Relaxed structures from a DFT study of these cases:
- bis(cyclopentadienyl)dihydridomolybdenum adsorbed on bare W(110)
- the reaction MoCp2H2 → MoC10H10* + H* + H* (in which further bonds part too; MoCp2H2 = bis(cyclopentadienyl)dihydridomolybdenum) on bare W(110)
- the reaction MoCp2H2 → MoH(C5H5)2* + H* (MoCp2H2 = bis(cyclopentadienyl)dihydridomolybdenum) on bare W(110)

They can include metastable forms and reference structures, such as a clean host or a free molecule. Learned potentials proposed many of the starting structures, and made any amorphous part.

A slab (C10H12MoW64), relaxed in r2SCAN+rVV10 with the first 32 atoms held:
87
Lattice="10.9511 0 0 -3.6504 10.3248 0 0 0 27.5" pbc="T T F"
W 0.913 1.291 6
W 3.65 1.291 6
W 6.388 1.291 6
W 9.126 1.291 6
W 0 3.872 6
W 2.738 3.872 6
W 5.476 3.872 6
W 8.213 3.872 6
W -0.913 6.453 6
W 1.825 6.453 6
W 4.563 6.453 6
W 7.301 6.453 6
W -1.825 9.034 6
W 0.913 9.034 6
W 3.65 9.034 6
W 6.388 9.034 6
W 0 0 8.235
W 2.738 0 8.235
W 5.476 0 8.235
W 8.213 0 8.235
W -0.913 2.581 8.235
W 1.825 2.581 8.235
W 4.563 2.581 8.235
W 7.301 2.581 8.235
W -1.825 5.162 8.235
W 0.913 5.162 8.235
W 3.65 5.162 8.235
W 6.388 5.162 8.235
W -2.738 7.744 8.235
W 0 7.744 8.235
W 2.738 7.744 8.235
W 5.476 7.744 8.235
W 0.904 1.274 10.457
W 3.639 1.3 10.488
W 6.378 1.297 10.48
W 9.12 1.29 10.482
W 0.01 3.858 10.481
W 2.735 3.873 10.486
W 5.462 3.88 10.487
W 8.212 3.874 10.474
W -0.899 6.444 10.476
W 1.842 6.448 10.481
W 4.576 6.468 10.456
W 7.305 6.452 10.472
W -1.823 9.03 10.472
W 0.91 9.034 10.475
W 3.649 9.04 10.483
W 6.388 9.035 10.484
W 5.457 0.011 12.628
W 7.281 2.593 12.627
W 10.011 2.553 12.62
W 6.403 5.182 12.63
W 9.119 5.155 12.622
W -2.73 7.738 12.643
W 0.005 7.752 12.623
W 2.753 7.777 12.626
W 5.49 7.755 12.632
W -0.927 10.303 12.63
W 7.295 10.307 12.633
W 8.2 0.008 12.652
W 1.796 2.521 12.707
W 4.527 2.605 12.722
W 0.916 5.156 12.734
W 3.699 5.213 12.706
H 0.024 5.785 14.313
H 1.158 2.864 14.415
H 3.116 5.739 14.384
Mo 2.582 3.992 14.802
H 5.139 2.152 14.947
C 0.734 5.265 15.159
C 4.398 2.701 15.545
H -0.721 3.6 15.658
H 1.783 7.196 15.714
H 5.364 4.69 15.824
H 2.821 1.166 15.898
C -0.207 4.489 15.995
C 1.125 6.396 16.027
C 3.218 2.146 16.115
C 4.559 4.014 16.069
C 3.473 4.275 16.944
C 2.642 3.118 16.972
C -0.305 5.079 17.223
C 0.519 6.256 17.243
H 1.723 3.015 17.527
H 3.291 5.194 17.478
H -0.894 4.714 18.053
H 0.647 6.913 18.093

A slab (C10H12MoW64), relaxed in r2SCAN+rVV10 with the first 32 atoms held:
87
Lattice="10.9511 0 0 -3.6504 10.3248 0 0 0 27.5" pbc="T T F"
W 0.913 1.291 6
W 3.65 1.291 6
W 6.388 1.291 6
W 9.126 1.291 6
W 0 3.872 6
W 2.738 3.872 6
W 5.476 3.872 6
W 8.213 3.872 6
W -0.913 6.453 6
W 1.825 6.453 6
W 4.563 6.453 6
W 7.301 6.453 6
W -1.825 9.034 6
W 0.913 9.034 6
W 3.65 9.034 6
W 6.388 9.034 6
W 0 0 8.235
W 2.738 0 8.235
W 5.476 0 8.235
W 8.213 0 8.235
W -0.913 2.581 8.235
W 1.825 2.581 8.235
W 4.563 2.581 8.235
W 7.301 2.581 8.235
W -1.825 5.162 8.235
W 0.913 5.162 8.235
W 3.65 5.162 8.235
W 6.388 5.162 8.235
W -2.738 7.744 8.235
W 0 7.744 8.235
W 2.738 7.744 8.235
W 5.476 7.744 8.235
W 0.91 1.284 10.481
W 3.65 1.272 10.451
W 6.376 1.303 10.489
W 9.112 1.301 10.49
W -0.01 3.866 10.465
W 2.74 3.858 10.481
W 5.47 3.877 10.491
W 8.198 3.879 10.491
W -0.901 6.445 10.476
W 1.841 6.441 10.487
W 4.577 6.455 10.479
W 7.318 6.459 10.452
W -1.82 9.03 10.482
W 0.923 9.026 10.476
W 3.651 9.046 10.463
W 6.393 9.039 10.48
W 10.945 0.005 12.649
W 1.823 2.525 12.606
W -0.916 2.596 12.63
W -1.803 5.177 12.626
W -2.719 7.743 12.636
W 0.017 7.73 12.644
W 5.528 7.765 12.6
W -0.907 10.304 12.635
W 1.817 10.298 12.623
W 4.547 10.323 12.627
W 4.531 2.537 12.69
W 0.924 5.144 12.677
W 3.644 5.174 12.739
W 6.417 5.204 12.692
W 2.756 7.74 12.673
W 7.271 2.599 12.756
H 3.942 2.856 14.427
H 6.037 5.548 14.496
C 2.328 5.183 14.587
C 3.191 6.409 14.58
H 7.889 2.121 14.669
H 1.224 5.446 14.708
H 2.572 7.362 14.7
Mo 5.237 4.017 15.049
C 7.102 2.672 15.265
H 5.598 1.06 15.65
C 2.851 4.338 15.691
H 8.143 4.593 15.737
C 4.169 6.21 15.673
C 6.025 2.007 15.947
H 2.346 3.45 16.048
C 7.376 3.878 15.996
H 4.861 6.975 16
C 3.764 5.105 16.451
C 5.628 2.809 17.034
C 6.465 3.966 17.064
H 4.062 4.906 17.468
H 4.821 2.587 17.716
H 6.409 4.778 17.774

A slab (C10H12MoW64), relaxed in r2SCAN+rVV10 with the first 32 atoms held:
87
Lattice="10.9511 0 0 -3.6504 10.3248 0 0 0 27.5" pbc="T T F"
W 0.913 1.291 6
W 3.65 1.291 6
W 6.388 1.291 6
W 9.126 1.291 6
W 0 3.872 6
W 2.738 3.872 6
W 5.476 3.872 6
W 8.213 3.872 6
W -0.913 6.453 6
W 1.825 6.453 6
W 4.563 6.453 6
W 7.301 6.453 6
W -1.825 9.034 6
W 0.913 9.034 6
W 3.65 9.034 6
W 6.388 9.034 6
W 0 0 8.235
W 2.738 0 8.235
W 5.476 0 8.235
W 8.213 0 8.235
W -0.913 2.581 8.235
W 1.825 2.581 8.235
W 4.563 2.581 8.235
W 7.301 2.581 8.235
W -1.825 5.162 8.235
W 0.913 5.162 8.235
W 3.65 5.162 8.235
W 6.388 5.162 8.235
W -2.738 7.744 8.235
W 0 7.744 8.235
W 2.738 7.744 8.235
W 5.476 7.744 8.235
W 0.913 1.288 10.475
W 3.645 1.276 10.467
W 6.375 1.302 10.481
W 9.119 1.294 10.471
W 0.001 3.871 10.471
W 2.749 3.86 10.491
W 5.469 3.887 10.508
W 8.195 3.881 10.488
W -0.903 6.449 10.46
W 1.838 6.443 10.47
W 4.579 6.447 10.49
W 7.303 6.461 10.48
W -1.827 9.029 10.474
W 0.919 9.03 10.472
W 3.662 9.032 10.462
W 6.388 9.05 10.467
W 8.205 0.008 12.639
W -0.901 2.575 12.636
W 1.798 2.566 12.624
W 7.334 2.561 12.639
W 0.912 5.142 12.642
W -1.803 5.17 12.64
W 0.016 7.708 12.635
W 2.738 7.736 12.602
W -2.678 7.751 12.609
W -0.935 10.297 12.641
W 1.848 10.293 12.621
W 0.012 0.008 12.656
W 3.613 5.152 12.713
W 5.495 7.746 12.708
W 4.539 2.549 12.807
W 6.356 5.214 12.779
H 4.137 0.717 13.702
H 7.789 4.231 13.676
H 5.84 9.474 13.755
H 3.527 5.113 14.68
C 5.85 6.779 14.664
C 4.699 2.609 14.94
H 3.743 7.406 15.22
H 6.907 2.326 15.314
H 7.887 6.036 15.275
Mo 5.106 4.759 15.407
C 4.693 6.999 15.533
H 2.624 3.088 15.645
C 6.863 6.239 15.552
C 5.942 2.665 15.674
C 3.677 3.004 15.879
C 4.976 6.571 16.843
C 6.314 6.08 16.85
C 5.676 3.155 16.98
C 4.271 3.36 17.104
H 6.837 5.684 17.706
H 4.304 6.622 17.686
H 6.405 3.316 17.759
H 3.759 3.736 17.977

A slab (C10H12MoW64), relaxed in r2SCAN+rVV10 with the first 32 atoms held:
87
Lattice="10.9511 0 0 -3.6504 10.3248 0 0 0 27.5" pbc="T T F"
W 0.913 1.291 6
W 3.65 1.291 6
W 6.388 1.291 6
W 9.126 1.291 6
W 0 3.872 6
W 2.738 3.872 6
W 5.476 3.872 6
W 8.213 3.872 6
W -0.913 6.453 6
W 1.825 6.453 6
W 4.563 6.453 6
W 7.301 6.453 6
W -1.825 9.034 6
W 0.913 9.034 6
W 3.65 9.034 6
W 6.388 9.034 6
W 0 0 8.235
W 2.738 0 8.235
W 5.476 0 8.235
W 8.213 0 8.235
W -0.913 2.581 8.235
W 1.825 2.581 8.235
W 4.563 2.581 8.235
W 7.301 2.581 8.235
W -1.825 5.162 8.235
W 0.913 5.162 8.235
W 3.65 5.162 8.235
W 6.388 5.162 8.235
W -2.738 7.744 8.235
W 0 7.744 8.235
W 2.738 7.744 8.235
W 5.476 7.744 8.235
W 0.912 1.289 10.478
W 3.654 1.289 10.475
W 6.389 1.292 10.474
W 9.125 1.292 10.481
W -0.002 3.874 10.474
W 2.739 3.873 10.476
W 5.465 3.879 10.485
W 8.213 3.871 10.474
W 1.837 6.445 10.486
W -0.912 6.453 10.474
W 4.562 6.452 10.475
W 7.303 6.45 10.474
W -1.824 9.033 10.48
W 0.913 9.034 10.475
W 3.647 9.036 10.475
W 6.389 9.035 10.478
W -0.001 0.001 12.648
W 8.211 0.006 12.643
W 1.818 2.57 12.613
W 4.566 2.568 12.628
W 7.302 2.581 12.644
W 10.033 2.581 12.642
W -1.823 5.164 12.642
W 0.905 5.163 12.629
W 6.403 5.164 12.627
W -2.729 7.745 12.643
W -0.002 7.745 12.645
W 2.735 7.75 12.631
W 5.483 7.754 12.613
W -0.911 10.317 12.643
W 1.825 10.322 12.643
W 3.651 5.163 12.762
H 3.947 4.954 14.7
H 2.51 2.797 15.029
H 5.55 6.999 15.008
H 0.682 4.786 15.427
H 3.112 8.133 15.467
C 2.323 3.341 15.948
C 4.992 7 15.938
C 1.419 4.429 16.134
C 3.686 7.531 16.157
Mo 3.53 5.262 16.442
H 4.875 4.27 16.497
C 5.471 6.412 17.127
C 3.002 3.077 17.156
H 6.428 5.931 17.247
H 3.747 2.311 17.302
C 1.578 4.85 17.486
C 3.358 7.233 17.513
H 1.018 5.636 17.967
H 2.452 7.527 18.017
C 2.564 4.021 18.113
C 4.458 6.532 18.108
H 2.898 4.086 19.137
H 4.518 6.182 19.126

A slab (C10H12MoW64), relaxed in r2SCAN+rVV10 with the first 32 atoms held:
87
Lattice="10.9511 0 0 -3.6504 10.3248 0 0 0 27.5" pbc="T T F"
W 0.913 1.291 6
W 3.65 1.291 6
W 6.388 1.291 6
W 9.126 1.291 6
W 0 3.872 6
W 2.738 3.872 6
W 5.476 3.872 6
W 8.213 3.872 6
W -0.913 6.453 6
W 1.825 6.453 6
W 4.563 6.453 6
W 7.301 6.453 6
W -1.825 9.034 6
W 0.913 9.034 6
W 3.65 9.034 6
W 6.388 9.034 6
W 0 0 8.235
W 2.738 0 8.235
W 5.476 0 8.235
W 8.213 0 8.235
W -0.913 2.581 8.235
W 1.825 2.581 8.235
W 4.563 2.581 8.235
W 7.301 2.581 8.235
W -1.825 5.162 8.235
W 0.913 5.162 8.235
W 3.65 5.162 8.235
W 6.388 5.162 8.235
W -2.738 7.744 8.235
W 0 7.744 8.235
W 2.738 7.744 8.235
W 5.476 7.744 8.235
W 0.908 1.282 10.476
W 3.647 1.283 10.477
W 6.374 1.297 10.474
W 9.129 1.288 10.471
W -0.004 3.872 10.472
W 2.744 3.854 10.484
W 5.46 3.876 10.492
W 8.205 3.88 10.479
W 1.835 6.445 10.482
W 4.567 6.447 10.492
W -0.911 6.452 10.468
W 7.309 6.453 10.467
W -1.817 9.037 10.478
W 0.922 9.026 10.477
W 3.652 9.033 10.474
W 6.397 9.039 10.474
W 0.015 0.008 12.64
W 2.747 0.001 12.639
W 8.23 0.013 12.641
W 1.817 2.557 12.642
W 7.322 2.578 12.611
W 10.031 2.575 12.636
W 0.88 5.149 12.625
W 9.122 5.163 12.642
W -2.712 7.738 12.626
W 0.007 7.723 12.635
W 5.538 7.757 12.601
W 1.831 10.303 12.624
W 6.416 5.134 12.727
W 2.73 7.692 12.726
W 4.582 2.571 12.753
W 3.664 5.162 12.763
H 2.085 4.198 13.734
H 3.108 9.44 13.737
H 4.722 1.619 14.488
C 3.638 6.768 14.562
H 6.381 5.2 14.669
H 5.79 7.667 14.69
C 4.904 7.178 15.144
C 4.793 2.571 15.153
H 7.008 2.808 15.396
Mo 4.754 4.895 15.392
H 1.902 5.83 15.618
C 2.909 6.215 15.686
H 2.674 2.745 15.846
C 6.014 2.947 15.804
C 3.72 2.948 16.028
C 4.961 6.892 16.523
C 3.705 6.301 16.859
C 5.719 3.551 17.039
C 4.298 3.532 17.187
H 5.773 7.128 17.193
H 6.437 3.933 17.747
H 3.404 6.012 17.852
H 3.755 3.873 18.053

A slab (C10H12MoW64), relaxed in r2SCAN+rVV10 with the first 32 atoms held:
87
Lattice="10.9511 0 0 -3.6504 10.3248 0 0 0 27.5" pbc="T T F"
W 0.913 1.291 6
W 3.65 1.291 6
W 6.388 1.291 6
W 9.126 1.291 6
W 0 3.872 6
W 2.738 3.872 6
W 5.476 3.872 6
W 8.213 3.872 6
W -0.913 6.453 6
W 1.825 6.453 6
W 4.563 6.453 6
W 7.301 6.453 6
W -1.825 9.034 6
W 0.913 9.034 6
W 3.65 9.034 6
W 6.388 9.034 6
W 0 0 8.235
W 2.738 0 8.235
W 5.476 0 8.235
W 8.213 0 8.235
W -0.913 2.581 8.235
W 1.825 2.581 8.235
W 4.563 2.581 8.235
W 7.301 2.581 8.235
W -1.825 5.162 8.235
W 0.913 5.162 8.235
W 3.65 5.162 8.235
W 6.388 5.162 8.235
W -2.738 7.744 8.235
W 0 7.744 8.235
W 2.738 7.744 8.235
W 5.476 7.744 8.235
W 0.921 1.302 10.466
W 3.659 1.279 10.471
W 6.4 1.282 10.474
W 9.116 1.302 10.472
W -0.013 3.876 10.471
W 2.725 3.853 10.455
W 5.471 3.87 10.483
W 8.197 3.886 10.48
W 1.825 6.448 10.483
W 4.547 6.431 10.488
W -0.925 6.461 10.474
W 7.281 6.466 10.505
W -1.811 9.028 10.472
W 0.931 9.023 10.479
W 3.669 9.02 10.505
W 6.396 9.046 10.46
W 0.058 0.082 12.566
W 1.831 2.59 12.607
W 4.568 2.56 12.611
W 7.296 2.576 12.646
W 10.019 2.61 12.63
W 0.891 5.16 12.611
W -0.004 7.738 12.646
W -0.879 10.316 12.63
W 8.218 0.018 12.699
W 3.631 5.135 12.669
W 6.369 5.128 12.739
W 9.087 5.186 12.651
W 2.711 7.714 12.739
W -2.722 7.754 12.699
W 5.509 7.791 12.711
W 1.861 10.296 12.651
C 6.802 8.282 14.466
H 7.783 8.888 14.482
C 5.54 9.173 14.466
H 5.783 10.301 14.481
H 5.94 5.435 14.556
H 3.146 7.416 14.556
H 2.754 3.91 14.928
Mo 4.548 6.433 15.16
C 3.227 4.576 15.634
C 6.661 7.444 15.686
C 4.798 8.76 15.687
H 5.2 3.598 15.994
H 1.654 6.117 15.99
H 7.453 6.792 16.028
H 3.92 9.289 16.03
C 4.492 4.37 16.258
C 2.616 5.703 16.256
C 5.637 7.971 16.496
C 4.653 5.355 17.255
C 3.491 6.181 17.253
H 5.491 7.763 17.544
H 5.517 5.465 17.893
H 3.31 7.033 17.89

A slab (C10H12MoW64), relaxed in r2SCAN+rVV10 with the first 32 atoms held:
87
Lattice="10.9511 0 0 -3.6504 10.3248 0 0 0 27.5" pbc="T T F"
W 0.913 1.291 6
W 3.65 1.291 6
W 6.388 1.291 6
W 9.126 1.291 6
W 0 3.872 6
W 2.738 3.872 6
W 5.476 3.872 6
W 8.213 3.872 6
W -0.913 6.453 6
W 1.825 6.453 6
W 4.563 6.453 6
W 7.301 6.453 6
W -1.825 9.034 6
W 0.913 9.034 6
W 3.65 9.034 6
W 6.388 9.034 6
W 0 0 8.235
W 2.738 0 8.235
W 5.476 0 8.235
W 8.213 0 8.235
W -0.913 2.581 8.235
W 1.825 2.581 8.235
W 4.563 2.581 8.235
W 7.301 2.581 8.235
W -1.825 5.162 8.235
W 0.913 5.162 8.235
W 3.65 5.162 8.235
W 6.388 5.162 8.235
W -2.738 7.744 8.235
W 0 7.744 8.235
W 2.738 7.744 8.235
W 5.476 7.744 8.235
W 0.919 1.297 10.459
W 3.659 1.282 10.473
W 6.391 1.287 10.466
W 9.138 1.287 10.481
W -0.008 3.879 10.474
W 2.725 3.85 10.454
W 5.471 3.869 10.481
W 8.208 3.872 10.47
W 1.822 6.444 10.476
W -0.932 6.464 10.48
W 4.552 6.455 10.487
W 7.287 6.462 10.491
W -1.82 9.049 10.48
W 0.929 9.023 10.471
W 3.669 9.026 10.489
W 6.405 9.026 10.467
W 2.778 0.013 12.615
W 8.188 0.045 12.636
W -0.923 2.615 12.63
W 1.826 2.586 12.589
W 4.553 2.557 12.643
W 7.306 2.579 12.649
W 0.897 5.17 12.636
W 9.107 5.153 12.633
W 0.027 7.741 12.627
W 1.851 10.299 12.635
W 0.01 0.028 12.722
W 3.61 5.137 12.657
W 6.363 5.18 12.689
W 5.489 7.735 12.748
W -2.693 7.757 12.758
W 2.749 7.75 12.763
H 6.031 3.451 13.744
C 5.797 9.595 14.482
H 3.149 7.669 14.627
Mo 4.367 6.353 14.778
C -2.874 9.222 14.834
H 4.869 10.102 14.83
C 7.065 10.274 14.837
C 7.429 7.91 14.854
C 5.94 8.122 14.872
H -1.883 9.392 15.24
H 3.851 3.336 15.29
H 7.849 7.087 15.423
H -0.18 0.82 15.476
C 3.976 4.274 15.811
H 1.881 5.035 15.946
H 5.47 7.992 15.861
C 2.925 5.151 16.193
H 6.171 4.32 16.252
C 5.198 4.777 16.349
C 3.495 6.195 16.976
C 4.885 5.95 17.081
H 2.959 7.027 17.406
H 5.598 6.573 17.6

A slab (C10H12MoW64), relaxed in r2SCAN+rVV10 with the first 32 atoms held:
87
Lattice="10.9511 0 0 -3.6504 10.3248 0 0 0 27.5" pbc="T T F"
W 0.913 1.291 6
W 3.65 1.291 6
W 6.388 1.291 6
W 9.126 1.291 6
W 0 3.872 6
W 2.738 3.872 6
W 5.476 3.872 6
W 8.213 3.872 6
W -0.913 6.453 6
W 1.825 6.453 6
W 4.563 6.453 6
W 7.301 6.453 6
W -1.825 9.034 6
W 0.913 9.034 6
W 3.65 9.034 6
W 6.388 9.034 6
W 0 0 8.235
W 2.738 0 8.235
W 5.476 0 8.235
W 8.213 0 8.235
W -0.913 2.581 8.235
W 1.825 2.581 8.235
W 4.563 2.581 8.235
W 7.301 2.581 8.235
W -1.825 5.162 8.235
W 0.913 5.162 8.235
W 3.65 5.162 8.235
W 6.388 5.162 8.235
W -2.738 7.744 8.235
W 0 7.744 8.235
W 2.738 7.744 8.235
W 5.476 7.744 8.235
W 0.892 1.292 10.48
W 3.641 1.297 10.478
W 6.377 1.295 10.477
W 9.12 1.284 10.471
W 0.013 3.856 10.491
W 2.736 3.871 10.492
W 5.478 3.871 10.472
W 8.227 3.858 10.475
W -0.902 6.445 10.479
W 1.824 6.46 10.466
W 4.565 6.462 10.473
W 7.3 6.453 10.47
W -1.826 9.03 10.473
W 0.911 9.034 10.47
W 3.65 9.041 10.476
W 6.384 9.029 10.482
W 8.208 0.001 12.635
W 7.282 2.574 12.619
W -1.824 5.184 12.607
W 3.653 5.227 12.599
W 6.406 5.186 12.638
W 0.029 7.715 12.639
W 2.729 7.76 12.632
W 5.471 7.757 12.643
W -0.913 10.294 12.625
W 1.806 10.308 12.636
W 7.278 10.321 12.635
W 4.513 2.548 12.721
W 0.89 5.174 12.725
W 8.209 7.728 12.66
W -0.905 2.572 12.764
W 1.817 2.572 12.752
H 6.028 3.492 13.721
H -2.372 9.417 13.722
H 9.034 2.429 14.453
C 3.346 3.042 14.564
H 0.993 5.129 14.668
H 3.512 5.35 14.745
C 9.927 2.793 15.12
C 3.319 4.354 15.183
Mo 1.192 3.481 15.371
H -1.488 4.973 15.37
H 3.001 1.065 15.552
C 3.031 2.14 15.65
H -0.208 0.831 15.812
C -1.05 4.068 15.777
C -0.344 1.886 16.001
C 3.004 4.275 16.554
C 2.834 2.886 16.844
C -0.393 3.97 17.016
C 0.024 2.611 17.165
H 2.958 5.097 17.251
H -0.255 4.768 17.729
H 2.641 2.477 17.822
H 0.508 2.198 18.034

A slab (C10H12MoW64), relaxed in r2SCAN+rVV10 with the first 32 atoms held:
87
Lattice="10.9511 0 0 -3.6504 10.3248 0 0 0 27.5" pbc="T T F"
W 0.913 1.291 6
W 3.65 1.291 6
W 6.388 1.291 6
W 9.126 1.291 6
W 0 3.872 6
W 2.738 3.872 6
W 5.476 3.872 6
W 8.213 3.872 6
W -0.913 6.453 6
W 1.825 6.453 6
W 4.563 6.453 6
W 7.301 6.453 6
W -1.825 9.034 6
W 0.913 9.034 6
W 3.65 9.034 6
W 6.388 9.034 6
W 0 0 8.235
W 2.738 0 8.235
W 5.476 0 8.235
W 8.213 0 8.235
W -0.913 2.581 8.235
W 1.825 2.581 8.235
W 4.563 2.581 8.235
W 7.301 2.581 8.235
W -1.825 5.162 8.235
W 0.913 5.162 8.235
W 3.65 5.162 8.235
W 6.388 5.162 8.235
W -2.738 7.744 8.235
W 0 7.744 8.235
W 2.738 7.744 8.235
W 5.476 7.744 8.235
W 0.919 1.296 10.458
W 3.662 1.281 10.476
W 6.39 1.284 10.464
W 9.137 1.287 10.48
W -0.011 3.878 10.472
W 2.724 3.852 10.451
W 5.467 3.866 10.478
W 8.202 3.878 10.471
W 1.828 6.444 10.477
W 4.563 6.45 10.493
W -0.928 6.461 10.477
W 7.29 6.462 10.497
W 0.931 9.022 10.472
W 3.671 9.022 10.494
W 6.404 9.032 10.459
W -1.818 9.05 10.477
W 8.18 0.036 12.638
W 1.821 2.574 12.586
W 4.568 2.561 12.626
W 7.294 2.576 12.633
W 10.028 2.604 12.631
W 0.902 5.16 12.627
W 9.101 5.154 12.64
W 0.028 7.732 12.629
W -0.876 10.322 12.62
W 1.846 10.294 12.641
W 0.005 0.032 12.724
W 3.627 5.131 12.666
W 6.394 5.135 12.715
W 2.753 7.744 12.745
W -2.679 7.76 12.742
W 5.51 7.759 12.743
C 5.759 9.57 14.485
H 6.099 5.551 14.555
H 3.316 7.658 14.576
Mo 4.433 6.238 14.824
C 7.391 7.89 14.822
C -2.906 9.204 14.81
H 4.833 10.08 14.832
C 7.03 10.252 14.835
C 5.906 8.099 14.88
H -1.92 9.364 15.232
H 3.846 3.267 15.439
H 7.82 7.057 15.369
H -0.221 0.781 15.498
H 1.733 4.931 15.513
C 3.821 4.239 15.909
C 2.703 5.116 15.949
H 5.451 7.949 15.874
C 4.868 4.831 16.669
C 3.063 6.245 16.739
H 5.851 4.412 16.82
H 2.43 7.092 16.954
C 4.393 6.059 17.191
H 4.957 6.747 17.803
